Relaxed structures: PtTe2 on WSeTe

In the stack, the two sheets are strained by up to about 3% to share a cell.

The stack (Pt3Se4Te10W4), relaxed in r2SCAN+rVV10:
21
Lattice="6.8502 0 0 -3.4251 5.9324 0 0 0 24.1351" pbc="T T F"
Se 0 1.977 7.001
Se 3.425 1.978 7.002
Se -1.712 4.944 7.001
Se 1.713 4.943 7.001
W -0.001 0 8.613
W 3.426 0 8.614
W -1.713 2.967 8.614
W 1.712 2.965 8.615
Te -0.003 1.978 10.472
Te 3.426 1.978 10.475
Te -1.711 4.948 10.466
Te 1.713 4.939 10.469
Te 4.874 0.175 14.322
Te 1.457 2.149 14.32
Te -1.975 4.118 14.325
Pt 0.31 0.17 15.727
Pt 3.735 2.147 15.734
Pt 0.31 4.125 15.729
Te 2.593 0.169 17.139
Te -0.831 2.147 17.138
Te 2.593 4.126 17.139
